Relaxed structures from a DFT study of one added water molecule (whole or as two hydroxyls) in amorphous In-Ga-Zn oxide (In:Ga:Zn = 1:3:6)

They can include metastable forms and reference structures, such as a clean host or a free molecule. Learned potentials proposed many of the starting structures, and made any amorphous part.

A periodic cell (Ga21H2In7O85Zn42), relaxed in r2SCAN:
157
Lattice="12.3828 0 0 0 12.3828 0 0 0 12.3828" pbc="T T T"
Zn 0.261 3.847 0.124
O 0.248 1.952 0.34
O 10.687 3.917 0.279
O 3.736 2.907 0.601
O 3.016 5.482 0.62
O 0.869 7.554 0.592
O 11.702 9.905 0.645
Ga 1.093 9.386 0.736
Ga 7.684 10.109 0.718
Ga 5.008 1.626 0.897
Zn 11.228 11.765 0.932
O 9.867 6.7 0.997
Zn 10.287 8.58 1.082
O 2.429 0.045 1.17
Ga 5.42 8.743 1.223
O 9.944 0.768 1.317
O 6.791 2.084 1.264
Zn 7.469 3.893 1.325
Zn 4.685 6.034 1.343
Zn 8.044 0.523 1.407
Ga 1.153 1.241 1.723
O 7.196 8.368 1.697
O 0.442 4.869 1.927
Zn 2.437 4.125 1.979
Zn 8.235 6.49 2.035
Zn 10.83 4.395 2.166
O 6.238 5.216 2.163
Ga 0.548 6.691 2.177
O 7.78 11.141 2.245
O 1.958 9.788 2.254
O 4.763 10.155 2.446
O 12.309 0.079 2.514
O 4.677 1.073 2.638
O 8.896 4.412 2.581
O 4.711 7.564 2.581
Zn 3.638 11.723 2.564
O 9.849 9.174 2.911
H 9.062 9.742 2.945
O 1.825 2.482 2.97
Zn 10.596 0.914 3.242
Zn 3.243 8.676 3.218
O 11.607 7.309 3.275
Zn 0.982 11.102 3.348
Zn 6.5 1.572 3.477
O 1.842 7.182 3.46
Zn 6.334 10.752 3.471
O 11.007 2.929 3.626
O 3.612 4.528 3.564
O 8.47 1.555 3.694
Zn 6.429 7.752 3.711
Zn 3.709 2.37 3.769
Ga 5.476 4.793 3.777
O 8.251 6.995 3.943
Ga 9.159 3.237 4.003
Ga 10.004 7.637 4.164
O 2.609 11.735 4.318
Zn 0.44 3.009 4.374
O 5.707 3.107 4.432
Zn 2.315 5.658 4.494
Zn 0.462 8.217 4.514
O 6.451 12.328 4.618
O 0.2 10.082 4.722
O 10.196 12.07 4.703
O 6.538 9.328 4.864
O 5.975 6.062 5.02
H 2.855 10.197 5.07
Zn 8.342 12.355 5.086
O 3.181 9.269 5.256
Ga 10.947 10.565 5.314
O 10.233 6.119 5.38
O 8.475 3.827 5.538
Ga 2.201 0.576 5.604
O 0.607 1.462 5.555
O 3.755 1.609 5.635
O 1.089 4.502 5.573
O 9.968 8.954 5.562
In 8.104 5.87 5.816
Zn 5.027 9.516 6.034
Zn 5.307 0.346 6.079
Zn 8.109 9.34 6.087
O 2.914 6.372 6.219
Zn 5.034 3.057 6.276
O 0.3 7.74 6.417
Zn 4.82 6.281 6.521
In 11.802 5.668 6.668
O 8.376 11.222 6.755
In 2.272 8.168 7.031
Ga 2.341 4.678 7.15
O 7.756 7.638 7.102
O 6.297 1.819 7.157
Zn 12.261 2.086 7.19
Zn 7.977 2.945 7.153
O 11.288 10.567 7.191
O 5.213 11.107 7.154
O 4.277 4.459 7.343
Zn 11.028 8.574 7.282
O 4.797 8.065 7.389
O 2.185 12.338 7.392
O 7.43 4.892 7.741
O 11.373 3.728 7.783
Zn 0.614 11.19 7.786
Zn 9.991 12.068 7.889
O 9.243 1.701 8.002
O 1.752 3.013 8.085
O 10.572 6.812 8.083
Zn 7.025 11.111 8.117
O 1.132 5.687 8.157
Ga 6.417 7.999 8.334
O 2.093 9.787 8.316
O 11.936 0.505 8.4
Zn 3.743 11.284 8.382
Ga 2.481 1.432 8.59
Zn 8.834 5.983 8.678
O 4.172 0.953 8.867
Zn 5.74 4.678 8.898
Ga 5.869 1.535 8.959
Ga 10.13 2.857 9.104
O 7.081 9.466 9.202
In 0.386 4.257 9.459
O 5.964 6.697 9.576
O 9.264 11.319 9.553
O 6.67 12.372 9.648
Zn 11.479 7.264 9.722
O 11.118 9.088 9.739
O 6.303 3.04 9.823
O 9.387 4.403 9.811
In 8.993 9.271 10.128
O 1.746 0.832 10.195
Ga 12.28 0.89 10.213
O 11.63 2.617 10.229
Zn 2.692 9.316 10.162
O 4.07 10.8 10.29
O 4.33 4.897 10.405
O 8.758 7.109 10.391
O 2.778 7.446 10.473
Ga 8.43 0.177 10.565
Ga 4.42 6.72 10.658
Zn 7.874 3.428 10.789
O 11.962 5.855 10.805
O 9.08 1.852 10.879
Zn 11.839 10.288 10.998
O 1.613 4.276 11.169
Ga 5.769 11.42 11.184
O 11.493 12.126 11.346
Zn 7.102 6.672 11.374
O 1.552 10.212 11.491
In 9.893 5.557 11.635
Zn 1.513 6.362 11.586
In 2.795 12.05 11.571
Ga 3.378 4.117 11.704
O 4.764 0.394 11.955
O 7.54 11.901 12.032
O 7.77 4.923 12.053
O 5.359 7.191 12.212
O 9.125 9.534 12.167
O 5.984 9.89 12.229
Zn 10.542 2.002 12.318

A periodic cell (Ga21H2In7O85Zn42), relaxed in HSE06:
157
Lattice="12.3828 0 0 0 12.3828 0 0 0 12.3828" pbc="T T T"
Zn 0.258 3.844 0.114
O 0.251 1.953 0.344
O 10.687 3.913 0.277
O 3.743 2.916 0.595
O 3.025 5.484 0.611
O 0.867 7.553 0.601
O 11.699 9.906 0.649
Ga 1.085 9.382 0.737
Ga 7.672 10.111 0.718
Ga 5 1.628 0.903
Zn 11.245 11.78 0.932
O 9.85 6.703 0.97
Zn 10.269 8.584 1.074
O 2.423 0.046 1.165
Ga 5.42 8.754 1.227
O 9.945 0.771 1.322
O 6.781 2.076 1.278
Zn 7.459 3.89 1.326
Zn 4.694 6.051 1.332
Zn 8.049 0.518 1.394
Ga 1.157 1.246 1.725
O 7.186 8.377 1.709
O 0.452 4.867 1.917
Zn 2.449 4.132 1.979
Zn 8.253 6.471 2.045
Zn 10.838 4.364 2.165
O 6.231 5.21 2.166
Ga 0.545 6.684 2.178
O 1.95 9.789 2.248
O 7.78 11.14 2.237
O 4.759 10.162 2.44
O 12.315 0.087 2.515
O 4.667 1.074 2.636
O 8.9 4.403 2.576
O 4.704 7.575 2.568
Zn 3.63 11.728 2.567
O 9.84 9.15 2.908
H 9.06 9.719 2.939
O 1.827 2.483 2.968
Zn 10.591 0.915 3.244
Zn 3.234 8.678 3.208
O 11.594 7.278 3.275
Zn 0.979 11.101 3.35
Zn 6.498 1.579 3.482
O 1.83 7.18 3.461
Zn 6.337 10.754 3.463
O 11.007 2.934 3.638
O 3.607 4.542 3.566
O 8.473 1.566 3.708
Zn 6.437 7.756 3.7
Zn 3.711 2.372 3.771
Ga 5.468 4.797 3.776
O 8.255 6.981 3.946
Ga 9.16 3.243 4.006
Ga 10.003 7.625 4.17
O 2.599 11.732 4.33
Zn 0.449 3.006 4.379
O 5.69 3.113 4.428
Zn 2.318 5.67 4.509
Zn 0.442 8.211 4.501
O 6.454 12.331 4.61
O 0.179 10.072 4.703
O 10.197 12.066 4.704
O 6.533 9.329 4.856
O 5.972 6.06 5.015
H 2.862 10.204 5.063
Zn 8.344 12.36 5.089
O 3.183 9.279 5.254
Ga 10.943 10.565 5.315
O 10.232 6.125 5.403
O 8.469 3.841 5.531
Ga 2.206 0.576 5.613
O 0.623 1.473 5.568
O 3.757 1.6 5.632
O 1.09 4.509 5.585
O 9.967 8.956 5.551
In 8.101 5.872 5.817
Zn 5.032 9.517 6.04
Zn 5.323 0.346 6.079
Zn 8.106 9.337 6.074
O 2.905 6.389 6.237
Zn 5.022 3.05 6.276
O 0.306 7.732 6.406
Zn 4.813 6.288 6.513
In 11.804 5.667 6.674
O 8.374 11.218 6.755
In 2.263 8.188 7.001
O 7.758 7.633 7.087
O 6.296 1.827 7.16
Zn 12.277 2.087 7.209
Zn 7.98 2.955 7.152
Ga 2.333 4.682 7.158
O 11.295 10.561 7.184
O 5.22 11.11 7.158
O 4.264 4.464 7.333
Zn 11.029 8.562 7.253
O 4.82 8.064 7.385
O 2.188 12.343 7.4
O 7.439 4.903 7.737
O 11.383 3.734 7.789
Zn 0.617 11.191 7.787
Zn 9.99 12.056 7.897
O 9.253 1.716 8
O 1.754 3.011 8.101
O 10.582 6.811 8.078
Zn 7.034 11.104 8.132
O 1.12 5.676 8.159
Ga 6.432 7.986 8.328
O 2.094 9.773 8.305
O 11.941 0.5 8.409
Zn 3.756 11.301 8.39
Ga 2.479 1.432 8.603
Zn 8.847 5.975 8.683
O 4.171 0.968 8.867
Zn 5.737 4.677 8.895
Ga 5.869 1.535 8.956
Ga 10.145 2.861 9.098
O 7.104 9.445 9.192
In 0.384 4.265 9.465
O 5.965 6.693 9.571
O 9.244 11.316 9.554
Zn 11.459 7.262 9.723
O 6.662 12.376 9.652
O 6.31 3.04 9.808
O 9.398 4.395 9.814
O 11.103 9.087 9.765
In 8.993 9.268 10.136
O 1.749 0.818 10.201
Ga 12.286 0.891 10.215
O 11.642 2.616 10.219
Zn 2.688 9.319 10.156
O 4.062 10.811 10.298
O 4.335 4.9 10.414
O 8.771 7.103 10.389
O 2.796 7.452 10.486
Ga 8.422 0.175 10.565
Ga 4.43 6.719 10.662
Zn 7.882 3.418 10.776
O 11.957 5.853 10.806
O 9.081 1.84 10.881
Zn 11.835 10.287 11.016
O 1.614 4.282 11.165
Ga 5.761 11.432 11.196
O 11.496 12.131 11.344
Zn 7.111 6.654 11.363
O 1.554 10.208 11.498
In 9.893 5.543 11.636
Zn 1.524 6.37 11.592
In 2.791 12.043 11.578
Ga 3.375 4.122 11.703
O 4.752 0.396 11.964
O 7.777 4.907 12.049
O 7.53 11.903 12.026
O 5.374 7.197 12.204
O 9.103 9.534 12.163
O 5.975 9.899 12.233
Zn 10.543 1.997 12.315

A periodic cell (Ga21H2In7O85Zn42), relaxed in r2SCAN:
157
Lattice="12.3828 0 0 0 12.3828 0 0 0 12.3828" pbc="T T T"
Zn 0.287 3.846 0.134
O 0.288 1.952 0.329
O 10.703 3.909 0.257
O 3.778 2.915 0.59
O 3.028 5.489 0.624
O 0.832 7.546 0.587
O 11.75 9.901 0.646
Ga 1.149 9.368 0.74
Ga 7.714 10.128 0.669
Ga 5.061 1.641 0.847
Zn 11.325 11.802 0.882
O 9.862 6.718 0.965
Zn 10.345 8.551 0.957
O 2.476 0.057 1.13
O 6.846 2.108 1.167
Ga 5.451 8.773 1.228
O 9.992 0.768 1.281
Zn 7.479 3.923 1.316
Zn 4.689 6.079 1.348
Zn 8.093 0.563 1.398
Ga 1.208 1.246 1.714
O 7.236 8.388 1.706
O 0.413 4.871 1.935
Zn 2.455 4.152 1.983
Zn 8.246 6.527 2.031
Zn 10.835 4.339 2.147
O 6.258 5.253 2.159
Ga 0.486 6.69 2.173
O 2.057 9.779 2.225
O 7.898 11.135 2.229
O 4.878 10.22 2.401
O 12.347 0.088 2.48
Zn 3.707 11.733 2.515
O 4.745 1.101 2.595
O 8.914 4.433 2.576
O 4.718 7.612 2.577
O 9.842 9.525 2.742
H 9.149 10.269 2.675
O 1.847 2.514 2.95
H 10.71 9.876 3.028
Zn 10.65 0.912 3.209
O 11.508 7.436 3.185
Zn 3.26 8.698 3.342
Zn 1.087 11.115 3.327
O 1.776 7.151 3.443
Zn 6.511 1.578 3.469
Zn 6.42 10.752 3.467
O 8.472 1.549 3.615
O 11.012 2.909 3.619
O 3.62 4.556 3.558
Zn 3.724 2.342 3.747
Zn 6.447 7.766 3.713
Ga 5.476 4.801 3.758
Ga 9.16 3.222 3.973
O 8.319 7.018 3.955
O 2.588 11.976 4.14
Ga 10.083 7.437 4.32
O 12.248 10.032 4.261
Zn 0.454 3.007 4.367
O 5.714 3.116 4.408
Zn 2.312 5.663 4.502
Zn 0.506 8.267 4.476
O 6.479 12.334 4.614
O 10.187 12.092 4.685
O 6.56 9.333 4.865
O 5.998 6.07 4.999
Zn 8.348 12.371 5.092
O 3.196 9.121 5.24
Ga 10.917 10.591 5.34
O 10.269 5.953 5.419
O 8.427 3.782 5.497
O 9.989 8.912 5.511
Ga 2.221 0.605 5.577
O 0.607 1.465 5.554
O 3.786 1.63 5.64
O 1.094 4.482 5.58
In 8.067 5.814 5.82
Zn 4.938 9.526 5.934
Zn 5.306 0.335 6.067
Zn 8.123 9.296 6.059
O 2.922 6.305 6.242
Zn 5.079 3.057 6.265
O 0.333 7.75 6.352
Zn 4.829 6.291 6.506
In 11.875 5.631 6.702
O 8.454 11.187 6.739
In 2.348 8.21 6.917
O 6.334 1.798 7.141
O 7.807 7.592 7.093
O 11.388 10.533 7.137
O 5.253 11.084 7.119
Zn 12.273 2.077 7.188
Zn 8.008 2.921 7.15
Ga 2.383 4.663 7.17
Zn 11.095 8.559 7.269
O 4.335 4.447 7.357
O 4.843 8.054 7.381
O 2.227 12.34 7.353
O 7.472 4.86 7.74
O 11.398 3.705 7.805
Zn 0.686 11.182 7.813
Zn 10.027 12.075 7.887
O 9.29 1.685 7.974
O 1.794 3.004 8.088
O 10.624 6.81 8.063
Zn 7.048 11.088 8.063
O 1.148 5.66 8.176
Ga 6.449 7.985 8.308
O 2.123 9.782 8.305
Zn 3.778 11.248 8.344
O 11.962 0.468 8.382
Ga 2.535 1.42 8.559
Zn 8.875 5.977 8.66
O 4.216 0.92 8.848
Ga 5.908 1.514 8.942
Zn 5.763 4.665 8.895
Ga 10.143 2.833 9.116
O 7.139 9.452 9.157
In 0.413 4.227 9.476
O 9.325 11.312 9.546
O 6.007 6.691 9.572
O 6.716 12.345 9.62
Zn 11.536 7.247 9.707
O 11.174 9.075 9.712
O 6.33 3.019 9.811
O 9.409 4.391 9.802
Zn 2.723 9.295 10.135
In 9.041 9.259 10.082
O 1.785 0.808 10.155
Ga 12.325 0.869 10.187
O 11.654 2.584 10.232
O 4.105 10.782 10.266
O 4.363 4.9 10.408
O 8.802 7.105 10.368
Ga 8.462 0.158 10.549
O 2.812 7.438 10.505
Ga 4.461 6.723 10.655
O 9.111 1.841 10.837
Zn 7.888 3.419 10.792
O 11.981 5.84 10.806
Zn 11.914 10.259 10.98
O 1.64 4.273 11.178
Ga 5.795 11.411 11.151
O 11.552 12.097 11.316
Zn 7.135 6.678 11.355
O 1.591 10.188 11.482
In 2.835 12.038 11.541
In 9.912 5.549 11.614
Zn 1.542 6.359 11.603
Ga 3.408 4.125 11.705
O 4.804 0.396 11.916
O 7.796 4.929 12.035
O 7.572 11.904 12.027
O 9.151 9.534 12.122
O 5.398 7.198 12.211
O 6.028 9.88 12.193
Zn 10.583 1.998 12.277

A periodic cell (Ga21H2In7O85Zn42), relaxed in HSE06:
157
Lattice="12.3828 0 0 0 12.3828 0 0 0 12.3828" pbc="T T T"
Zn 0.282 3.847 0.122
O 0.29 1.957 0.335
O 10.701 3.909 0.254
O 3.783 2.923 0.584
O 3.038 5.491 0.616
O 0.836 7.547 0.596
O 11.752 9.903 0.645
Ga 1.145 9.367 0.74
Ga 7.704 10.129 0.669
Ga 5.051 1.642 0.855
O 9.85 6.728 0.941
Zn 11.338 11.815 0.88
Zn 10.328 8.563 0.953
O 2.466 0.058 1.122
O 6.833 2.101 1.192
Ga 5.452 8.785 1.234
O 9.993 0.772 1.282
Zn 7.47 3.922 1.317
Zn 4.698 6.096 1.338
Zn 8.097 0.558 1.386
Ga 1.21 1.252 1.714
O 7.229 8.395 1.712
O 0.421 4.872 1.925
Zn 2.464 4.161 1.985
Zn 8.268 6.513 2.041
Zn 10.843 4.313 2.146
O 6.25 5.247 2.162
Ga 0.484 6.685 2.173
O 2.048 9.782 2.222
O 7.899 11.133 2.221
O 4.875 10.229 2.393
O 12.348 0.1 2.477
Zn 3.692 11.736 2.522
O 4.734 1.098 2.594
O 8.918 4.427 2.571
O 4.714 7.624 2.566
O 9.845 9.531 2.735
H 9.154 10.267 2.667
O 1.849 2.516 2.949
H 10.708 9.87 3.036
Zn 10.643 0.914 3.212
O 11.495 7.403 3.189
Zn 3.253 8.7 3.337
Zn 1.072 11.115 3.325
O 1.763 7.149 3.447
Zn 6.507 1.585 3.472
Zn 6.42 10.752 3.458
O 8.475 1.559 3.628
O 11.009 2.916 3.63
O 3.614 4.573 3.561
Zn 3.724 2.341 3.747
Zn 6.454 7.768 3.703
Ga 5.467 4.804 3.757
Ga 9.159 3.228 3.975
O 8.325 7.005 3.96
O 12.223 10.025 4.239
O 2.569 11.97 4.151
Ga 10.083 7.416 4.336
Zn 0.461 3.006 4.373
O 5.693 3.12 4.403
Zn 2.312 5.677 4.52
Zn 0.482 8.262 4.463
O 6.483 12.336 4.606
O 10.188 12.09 4.689
O 6.56 9.333 4.856
O 5.995 6.065 4.997
Zn 8.35 12.376 5.095
O 3.21 9.112 5.241
Ga 10.911 10.588 5.334
O 10.267 5.95 5.446
O 8.417 3.793 5.489
O 9.99 8.907 5.502
Ga 2.222 0.606 5.583
O 0.621 1.479 5.567
O 3.788 1.617 5.635
O 1.094 4.49 5.593
In 8.058 5.812 5.822
Zn 4.95 9.517 5.949
Zn 8.122 9.29 6.046
Zn 5.32 0.331 6.065
Zn 5.066 3.047 6.265
O 2.913 6.316 6.264
O 0.338 7.746 6.34
Zn 4.821 6.296 6.5
In 11.877 5.626 6.711
O 8.452 11.181 6.737
In 2.339 8.223 6.894
O 6.333 1.802 7.143
Zn 8.011 2.929 7.147
O 7.813 7.583 7.08
O 11.396 10.529 7.123
O 5.258 11.085 7.125
Zn 12.283 2.077 7.204
Ga 2.376 4.667 7.178
Zn 11.099 8.55 7.245
O 4.324 4.448 7.348
O 4.869 8.049 7.381
O 2.228 12.345 7.358
O 7.481 4.867 7.737
O 11.409 3.711 7.814
Zn 0.69 11.181 7.807
Zn 10.025 12.069 7.892
O 9.303 1.7 7.969
O 1.798 3.004 8.104
O 10.635 6.811 8.058
Zn 7.055 11.078 8.077
O 1.139 5.652 8.18
Ga 6.467 7.968 8.305
O 2.125 9.768 8.293
Zn 3.787 11.262 8.35
O 11.966 0.462 8.388
Ga 2.532 1.419 8.569
Zn 8.889 5.971 8.662
O 4.214 0.933 8.847
Ga 5.907 1.512 8.939
Zn 5.756 4.661 8.89
Ga 10.156 2.836 9.114
O 7.165 9.43 9.146
In 0.412 4.236 9.482
O 9.306 11.31 9.544
O 6.01 6.684 9.569
O 6.708 12.347 9.626
Zn 11.519 7.245 9.707
O 11.161 9.075 9.734
O 6.337 3.018 9.797
O 9.42 4.385 9.805
Zn 2.72 9.299 10.129
In 9.044 9.257 10.089
O 1.787 0.795 10.16
Ga 12.331 0.869 10.186
O 11.665 2.583 10.223
O 4.098 10.795 10.273
O 4.368 4.901 10.418
O 8.815 7.1 10.366
Ga 8.454 0.156 10.548
O 2.83 7.444 10.512
Ga 4.471 6.721 10.659
O 9.112 1.832 10.833
Zn 7.896 3.415 10.776
O 11.975 5.839 10.807
Zn 11.911 10.259 10.996
O 1.64 4.281 11.174
Ga 5.787 11.423 11.163
Zn 7.144 6.662 11.345
O 11.554 12.102 11.312
O 1.596 10.185 11.488
In 2.832 12.034 11.546
In 9.913 5.541 11.617
Zn 1.556 6.368 11.608
Ga 3.404 4.13 11.705
O 4.792 0.398 11.926
O 7.803 4.916 12.032
O 7.563 11.908 12.022
O 9.134 9.538 12.117
O 5.411 7.204 12.202
O 6.022 9.889 12.197
Zn 10.584 1.997 12.273
